Relaxed structures: Im-3m W(110) on P6222 TaGe2(10-10)

9 cells of W(110) on 2 of TaGe2(10-10), with [1-15] along [1-21-3]; the film is strained by +4.4% and +0.5% in the plane and −1.7% along its normal. The learned potential PET-MAD placed the film on the substrate, for up to three pairs of terminations. DFT then relaxed up to 6 Å on each side of the interface, with the rest of the substrate held and the rest of the film rigid, and the same atoms of each slab alone.

The interface (Ge36Ta18W54), relaxed in r2SCAN+rVV10:
108
Lattice="4.9481 6.7315 0 -4.9481 6.7315 0 0 0 38.4" pbc="T T F"
Ge -0.984 4.441 6.768
Ge -3.954 6.792 6.779
Ge 0.995 6.792 6.779
Ge -0.984 11.172 6.768
Ge -2.464 8.978 7.421
Ge 2.485 8.978 7.421
Ta 1.31 4.469 8.235
Ta -1.308 6.752 8.237
Ta 3.64 6.752 8.237
Ta 1.31 11.201 8.235
Ge 0.008 2.243 8.683
Ge 0.008 8.974 8.683
Ge -1.2 4.451 9.582
Ge -3.748 6.761 9.588
Ge 1.2 6.761 9.588
Ge -1.2 11.183 9.582
Ta -2.475 8.973 10.364
Ta 2.473 8.973 10.364
Ge 1.216 4.497 11.002
Ge -1.212 6.718 11.003
Ge 3.736 6.718 11.003
Ge 1.216 11.229 11.002
Ge -0.001 2.243 11.667
Ge -0.001 8.975 11.667
Ta -1.237 4.488 12.458
Ta -3.711 6.732 12.458
Ta 1.237 6.731 12.458
Ta -1.237 11.219 12.458
Ge -2.474 8.975 13.198
Ge 2.474 8.975 13.198
Ge 1.245 4.514 13.901
Ge -1.29 6.696 13.91
Ge 3.698 6.701 13.905
Ge 1.291 11.251 13.905
Ta 0 2.241 14.458
Ta 0.001 8.975 14.608
Ge 1.29 6.795 15.297
Ge -1.29 11.148 15.304
Ge -1.183 4.448 15.493
Ge -3.766 6.765 15.486
Ge 2.652 8.936 16.003
Ge -2.653 9.003 15.99
Ta -1.158 6.847 16.619
Ta 1.177 11.109 16.604
Ta 1.342 4.65 16.743
Ta 3.59 6.545 16.74
Ge -0.019 8.996 17.549
Ge 1.333 6.839 18.531
Ge -2.438 5.58 18.615
Ta -2.574 8.444 18.647
Ge -1.475 11.061 18.6
Ta 2.513 9.451 18.653
Ge -0.119 0.617 18.816
Ge 0.086 3.678 18.757
W -0.537 7.368 20.732
W 0.661 10.395 20.731
W 0.046 2.161 20.843
W -1.594 4.375 20.803
W 1.14 5.166 20.753
W 3.923 5.847 20.806
W -3.252 6.68 20.817
W 2.222 8.058 20.841
W -2.071 9.687 20.867
W -1.039 5.909 22.938
W 0.065 8.872 22.923
W 1.157 11.854 22.947
W 0.619 3.662 22.967
W 1.707 6.62 22.974
W 4.45 7.381 22.985
W -2.696 8.136 22.993
W 2.806 9.626 22.983
W -1.587 11.138 22.992
W -1.589 4.397 25.15
W -0.493 7.382 25.143
W 0.61 10.373 25.144
W 0.057 2.153 25.159
W 1.152 5.146 25.157
W 3.913 5.888 25.162
W -3.242 6.629 25.151
W 2.252 8.133 25.158
W -2.135 9.627 25.162
W 0.608 3.645 27.347
W -1.042 5.888 27.347
W 1.707 6.636 27.347
W 4.456 7.384 27.347
W -2.691 8.132 27.347
W 0.058 8.88 27.347
W 2.807 9.628 27.347
W -1.592 11.124 27.347
W 1.157 11.872 27.347
W 0.057 2.147 29.545
W -1.593 4.391 29.545
W 1.156 5.139 29.545
W 3.905 5.887 29.545
W -3.242 6.635 29.545
W -0.493 7.383 29.545
W 2.256 8.13 29.545
W -2.143 9.626 29.545
W 0.606 10.374 29.545
W 0.609 3.642 31.649
W -1.041 5.886 31.649
W 1.708 6.634 31.649
W 4.457 7.382 31.649
W -2.69 8.13 31.649
W 0.059 8.878 31.649
W 2.808 9.626 31.649
W -1.59 11.121 31.649
W 1.159 11.869 31.649

The strained slab of Im-3m W(110) alone (W54), relaxed in r2SCAN+rVV10:
54
Lattice="4.9481 6.7315 0 -4.9481 6.7315 0 0 0 24" pbc="T T F"
W 0.061 2.114 6.607
W -1.589 4.358 6.607
W 1.16 5.106 6.607
W 3.91 5.854 6.607
W -3.238 6.602 6.607
W -0.489 7.35 6.607
W 2.26 8.098 6.607
W -2.139 9.594 6.607
W 0.611 10.342 6.607
W 0.61 3.611 8.703
W -1.04 5.854 8.703
W 1.709 6.603 8.703
W 4.459 7.35 8.703
W -2.689 8.098 8.703
W 0.06 8.846 8.703
W 2.809 9.594 8.703
W -1.589 11.09 8.703
W 1.16 11.838 8.704
W 0.06 2.115 10.907
W -1.589 4.358 10.907
W 1.16 5.106 10.907
W 3.909 5.854 10.907
W -3.238 6.602 10.907
W -0.489 7.35 10.907
W 2.26 8.098 10.907
W -2.139 9.594 10.907
W 0.61 10.342 10.907
W 0.611 3.61 13.1
W -1.039 5.854 13.1
W 1.71 6.602 13.1
W 4.459 7.35 13.1
W -2.688 8.098 13.1
W 0.061 8.846 13.1
W 2.81 9.594 13.1
W -1.589 11.09 13.1
W 1.16 11.838 13.1
W 0.06 2.113 15.298
W -1.59 4.357 15.298
W 1.159 5.105 15.298
W 3.908 5.853 15.298
W -3.239 6.601 15.298
W -0.49 7.348 15.298
W 2.259 8.096 15.298
W -2.14 9.592 15.298
W 0.609 10.34 15.298
W 0.612 3.608 17.402
W -1.038 5.852 17.402
W 1.711 6.6 17.402
W 4.46 7.348 17.402
W -2.687 8.095 17.402
W 0.062 8.843 17.402
W 2.811 9.591 17.402
W -1.587 11.087 17.402
W 1.161 11.835 17.402

The interface (Ge36Ta18W54), relaxed in r2SCAN+rVV10:
108
Lattice="4.9481 6.7315 0 -4.9481 6.7315 0 0 0 38.4" pbc="T T F"
Ta 0.004 2.245 6.988
Ta 0.004 8.976 6.988
Ge -1.031 4.648 7.107
Ge -3.891 6.578 7.116
Ge 1.057 6.578 7.116
Ge -1.031 11.379 7.107
Ge -2.468 8.982 7.851
Ge 2.481 8.982 7.851
Ta 1.221 4.473 8.755
Ta -1.218 6.748 8.751
Ta 3.73 6.748 8.751
Ta 1.221 11.204 8.755
Ge 0.005 2.243 9.598
Ge 0.005 8.974 9.598
Ge -1.239 4.473 10.097
Ge -3.707 6.745 10.1
Ge 1.241 6.745 10.1
Ge -1.239 11.204 10.097
Ta -2.476 8.975 10.877
Ta 2.472 8.975 10.877
Ge 1.215 4.511 11.561
Ge -1.21 6.708 11.561
Ge 3.738 6.708 11.561
Ge 1.215 11.242 11.561
Ge 0 2.244 12.27
Ge 0 8.975 12.27
Ta -1.237 4.488 13.011
Ta -3.711 6.732 13.011
Ta 1.237 6.731 13.011
Ta -1.237 11.219 13.011
Ge -2.474 8.975 13.801
Ge 2.474 8.975 13.783
Ge 3.711 6.732 14.447
Ge 1.237 11.219 14.447
Ge 1.245 4.489 14.451
Ge -1.245 6.73 14.451
Ta 0.006 2.243 15.153
Ta -0.006 8.976 15.155
Ge -3.626 6.753 15.848
Ge -1.321 11.198 15.848
Ge -1.249 4.482 15.874
Ge 1.25 6.738 15.875
Ge 2.475 8.976 16.515
Ge -2.475 8.976 16.617
Ta 1.194 4.465 17.298
Ta -1.194 6.756 17.296
Ta 3.887 6.77 17.277
Ta 1.062 11.181 17.277
Ge -0.15 2.333 18.386
Ge 0.15 8.888 18.385
Ge -1.754 4.623 18.642
Ge 1.755 6.599 18.642
Ge -3.604 6.968 18.596
Ge -1.343 10.986 18.596
W 3.294 7.822 20.484
W 1.655 10.133 20.484
W 0 12.343 20.5
W 2.121 4.817 20.632
W -2.12 6.406 20.632
W 1.135 1.87 20.687
W -0.457 4.052 20.654
W 0.457 7.171 20.653
W -1.134 9.353 20.686
W -1.114 2.609 22.743
W -2.754 4.849 22.725
W 2.755 6.375 22.726
W -4.401 7.098 22.743
W 1.114 8.615 22.743
W -0.546 10.856 22.743
W 1.658 3.371 22.815
W 0 5.612 22.784
W -1.657 7.852 22.815
W 3.298 7.854 24.942
W 1.651 10.101 24.942
W 1.089 1.869 24.962
W -0.557 4.11 24.954
W 2.207 4.873 24.957
W -2.207 6.351 24.957
W 0.558 7.113 24.954
W -1.089 9.355 24.962
W 0 12.343 24.951
W -1.099 2.62 27.148
W 1.649 3.368 27.148
W -2.749 4.864 27.148
W 0 5.612 27.148
W 2.749 6.36 27.148
W -4.398 7.108 27.148
W -1.649 7.856 27.148
W 1.1 8.604 27.148
W -0.55 10.847 27.148
W 1.098 1.87 29.346
W -0.551 4.114 29.346
W 2.198 4.862 29.346
W -2.2 6.358 29.346
W 0.549 7.106 29.346
W 3.297 7.854 29.346
W -1.101 9.35 29.346
W 1.648 10.098 29.346
W -0.001 12.341 29.346
W -1.098 2.617 31.451
W 1.651 3.365 31.451
W -2.748 4.861 31.451
W 0.001 5.609 31.451
W 2.75 6.357 31.451
W -4.397 7.105 31.451
W -1.648 7.853 31.451
W 1.101 8.601 31.451
W -0.549 10.845 31.451
